Relaxed structures from a DFT study of atomic F adsorbed on hydroxylated α-Al2O3(0001), with 15.3 bridging OH per nm²

They can include metastable forms and reference structures, such as a clean host or a free molecule. Learned potentials proposed many of the starting structures, and made any amorphous part.

A slab (Al49FH21O84, net moment 1 μB), relaxed in r2SCAN+rVV10 with the first 35 atoms held:
155
Lattice="12.5758 0 0 -6.2879 10.891 0 0 0 24" pbc="T T F"
Al 0.001 0 5
Al 8.085 1.556 5
Al 3.594 3.112 5
Al -0.897 4.668 5
Al 7.187 6.224 5
Al 2.696 7.78 5
Al -1.796 9.335 5
O 11.002 0.59 5.137
O 1.299 1.069 5.137
O 3.871 1.453 5.137
O 6.511 2.146 5.137
O 9.383 2.625 5.137
O -0.621 3.009 5.137
O 2.019 3.702 5.137
O 4.892 4.181 5.137
O 7.464 4.565 5.137
O -2.472 5.258 5.137
O 0.401 5.737 5.137
O 2.972 6.121 5.137
O 5.612 6.814 5.137
O -4.091 7.293 5.137
O -1.519 7.677 5.137
O 1.121 8.369 5.137
O 3.994 8.848 5.137
O 6.565 9.233 5.137
O -3.37 9.925 5.137
O -0.498 10.404 5.137
O 2.074 10.789 5.137
Al 5.391 1.038 6.002
Al 0.899 2.594 6.002
Al 8.984 4.149 6.002
Al 4.492 5.705 6.002
Al 0.001 7.261 6.002
Al -4.49 8.817 6.002
Al 3.594 10.373 6.002
Al 2.696 0.52 6.282
Al 10.779 2.076 6.282
Al 6.29 3.632 6.282
Al 1.796 5.182 6.279
Al -2.695 6.742 6.282
Al 5.393 8.298 6.281
Al 0.898 9.857 6.278
O 4.278 0.069 7.281
O 6.793 0.561 7.277
O 9.597 0.929 7.277
O -0.215 1.618 7.279
O 2.299 2.114 7.277
O 5.106 2.493 7.28
O 7.867 3.181 7.276
O 10.382 3.672 7.274
O 0.615 4.043 7.278
O 3.377 4.734 7.281
O 5.889 5.231 7.28
O 8.7 5.604 7.277
O -1.113 6.29 7.282
O 1.397 6.778 7.275
O 4.204 7.16 7.284
O 6.972 7.846 7.282
O -3.088 8.34 7.279
O -0.281 8.713 7.278
O 2.481 9.397 7.279
O 4.99 9.887 7.286
O -4.774 10.266 7.28
Al 2.685 7.776 8.13
Al -1.794 9.34 8.147
Al 8.086 1.565 8.155
Al 3.593 3.111 8.155
Al -0.9 4.661 8.157
Al 7.191 6.224 8.158
Al -6.284 10.889 8.153
Al 5.396 1.054 8.613
Al 0.892 2.588 8.612
Al 8.981 4.152 8.618
Al 4.499 5.702 8.61
Al -0.008 7.254 8.606
Al -4.487 8.819 8.616
Al 3.598 10.379 8.607
O 9.2 2.514 9.447
O 8.366 0.1 9.458
O 11.191 0.475 9.463
O 1.124 0.958 9.46
O 3.88 1.681 9.472
O 6.7 2.034 9.469
O -0.627 3.23 9.459
O 2.202 3.579 9.465
O 4.701 4.085 9.478
O 7.466 4.798 9.461
O -2.284 5.151 9.465
O 0.209 5.628 9.463
O 2.962 6.322 9.465
O 5.792 6.716 9.467
O 8.313 7.194 9.468
O -1.504 7.909 9.472
O 1.305 8.252 9.459
O 3.793 8.74 9.495
O 6.563 9.457 9.469
O -3.176 9.816 9.469
O -0.677 10.304 9.459
Al 0.899 9.871 10.346
Al 2.707 0.519 10.395
Al 10.778 2.073 10.406
Al 6.3 3.648 10.424
Al 1.758 5.149 10.377
Al -2.673 6.75 10.402
Al 5.408 8.298 10.399
Al -0.005 0.024 10.72
Al 8.093 1.583 10.732
Al 3.587 3.136 10.73
Al -0.947 4.672 10.739
Al 7.212 6.246 10.733
Al 2.681 7.73 10.675
Al -1.798 9.361 10.718
O 6.968 0.433 11.595
O 9.622 1.156 11.602
O -0.404 1.539 11.608
O 2.458 1.998 11.607
H 0.343 2.159 11.639
O 5.115 2.699 11.604
O 7.664 3.098 11.598
O 10.497 3.548 11.585
O 0.597 4.199 11.557
O 3.093 4.633 11.645
O 6.117 5.13 11.64
O 8.747 5.784 11.555
O -1.305 6.21 11.63
O 1.529 6.673 11.602
O 4.216 7.266 11.602
O 6.76 7.777 11.613
O -2.909 8.239 11.613
O -0.224 8.904 11.598
O 2.277 9.258 11.623
O 5.09 9.801 11.577
O -4.761 10.427 11.568
O -2.194 10.879 11.627
H 9.903 0.237 11.699
H 4.829 0.624 11.662
H 8.403 3.719 11.691
H 3.699 5.376 11.725
H 5.322 5.662 11.749
H -0.533 6.798 11.659
H 7.492 8.413 11.669
H 2.833 1.734 12.45
H 10.724 3.192 12.447
H 7.343 0.25 12.46
H 5.326 3.07 12.464
H 0.789 4.378 12.476
H 8.869 5.927 12.492
H 1.832 6.422 12.478
H 4.279 7.627 12.496
H -2.558 7.944 12.456
H -0.171 9.289 12.476
H 5.282 9.598 12.497
H -4.612 10.67 12.482
H 2.951 9.144 12.972
F 3.444 8.898 13.78

A slab (Al49FH21O84, net moment 1 μB), relaxed in r2SCAN+rVV10 with the first 35 atoms held:
155
Lattice="12.5758 0 0 -6.2879 10.891 0 0 0 24" pbc="T T F"
Al 0.001 0 5
Al 8.085 1.556 5
Al 3.594 3.112 5
Al -0.897 4.668 5
Al 7.187 6.224 5
Al 2.696 7.78 5
Al -1.796 9.335 5
O 11.002 0.59 5.137
O 1.299 1.069 5.137
O 3.871 1.453 5.137
O 6.511 2.146 5.137
O 9.383 2.625 5.137
O -0.621 3.009 5.137
O 2.019 3.702 5.137
O 4.892 4.181 5.137
O 7.464 4.565 5.137
O -2.472 5.258 5.137
O 0.401 5.737 5.137
O 2.972 6.121 5.137
O 5.612 6.814 5.137
O -4.091 7.293 5.137
O -1.519 7.677 5.137
O 1.121 8.369 5.137
O 3.994 8.848 5.137
O 6.565 9.233 5.137
O -3.37 9.925 5.137
O -0.498 10.404 5.137
O 2.074 10.789 5.137
Al 5.391 1.038 6.002
Al 0.899 2.594 6.002
Al 8.984 4.149 6.002
Al 4.492 5.705 6.002
Al 0.001 7.261 6.002
Al -4.49 8.817 6.002
Al 3.594 10.373 6.002
Al 2.694 0.521 6.279
Al 10.78 2.075 6.281
Al 6.289 3.632 6.282
Al 1.798 5.187 6.281
Al -2.695 6.74 6.28
Al 5.391 8.298 6.283
Al 0.901 9.854 6.281
O 4.278 0.065 7.278
O 6.788 0.557 7.283
O 9.597 0.932 7.28
O -0.219 1.622 7.276
O 2.298 2.117 7.275
O 5.107 2.489 7.278
O 7.869 3.176 7.282
O 10.381 3.672 7.277
O 0.613 4.047 7.277
O 3.378 4.734 7.28
O 5.891 5.226 7.279
O 8.699 5.6 7.279
O -1.114 6.29 7.281
O 1.399 6.785 7.28
O 4.209 7.156 7.279
O 6.972 7.843 7.282
O -3.092 8.336 7.276
O -0.283 8.716 7.283
O 2.478 9.4 7.282
O 4.992 9.893 7.278
O -4.773 10.267 7.28
Al -1.801 9.334 8.136
Al 12.572 0 8.154
Al 8.089 1.554 8.155
Al 3.594 3.114 8.154
Al -0.9 4.667 8.153
Al 7.188 6.22 8.154
Al 2.7 7.779 8.155
Al 5.392 1.045 8.606
Al 0.891 2.603 8.606
Al 8.98 4.147 8.614
Al 4.491 5.704 8.616
Al 0.005 7.257 8.612
Al -4.496 8.814 8.614
Al 3.593 10.373 8.616
O 1.1 0.966 9.443
O 3.869 1.673 9.448
O 8.36 0.119 9.468
O 11.188 0.472 9.471
O 6.696 2.032 9.47
O 9.2 2.517 9.467
O -0.624 3.233 9.46
O 2.205 3.589 9.462
O 4.706 4.071 9.471
O 7.462 4.787 9.466
O -2.289 5.143 9.47
O 0.215 5.63 9.466
O 2.971 6.344 9.464
O 5.798 6.7 9.469
O 8.303 7.186 9.469
O -1.52 7.892 9.46
O 1.303 8.26 9.474
O 3.809 8.742 9.469
O 6.566 9.454 9.464
O -3.171 9.816 9.46
O -0.684 10.305 9.482
Al 2.662 0.539 10.335
Al 10.79 2.067 10.39
Al 6.29 3.626 10.395
Al 1.801 5.182 10.39
Al -2.697 6.728 10.397
Al 5.394 8.297 10.393
Al 0.914 9.854 10.407
Al -0.004 0.013 10.741
Al 8.07 1.578 10.727
Al 3.566 3.123 10.735
Al -0.916 4.683 10.727
Al 7.162 6.241 10.727
Al 2.677 7.796 10.728
Al -1.8 9.303 10.692
O 4.149 0.029 11.528
O -4.726 10.44 11.538
O 6.941 0.447 11.616
O 9.61 1.096 11.569
O -0.413 1.541 11.62
O 2.451 1.979 11.578
O 5.115 2.635 11.567
O 7.664 3.097 11.629
O -2.042 3.551 11.609
O 0.627 4.208 11.561
O 3.17 4.65 11.628
O 6.035 5.106 11.609
O 8.704 5.769 11.573
O -1.324 6.205 11.627
O 1.546 6.667 11.607
O 4.218 7.322 11.57
O 6.767 7.763 11.627
O -2.941 8.238 11.605
H 7.515 8.384 11.648
O -0.275 8.882 11.576
O 2.279 9.319 11.633
O 5.156 9.776 11.62
H 4.862 0.689 11.687
H 0.35 2.143 11.652
H 8.416 3.712 11.654
H 3.925 5.262 11.654
H -0.568 6.815 11.662
H 3.032 9.934 11.66
H 2.75 1.633 12.435
H -1.658 3.27 12.443
H 6.406 4.826 12.449
H 1.919 6.385 12.446
H -4.417 10.621 12.436
H 7.313 0.182 12.461
H 9.784 1.337 12.478
H 5.255 2.854 12.489
H 0.814 4.415 12.476
H 8.874 6.009 12.484
H 4.387 7.57 12.478
H -2.597 7.992 12.467
H -0.141 9.137 12.489
H 5.544 9.498 12.453
F 3.394 0.261 13.424
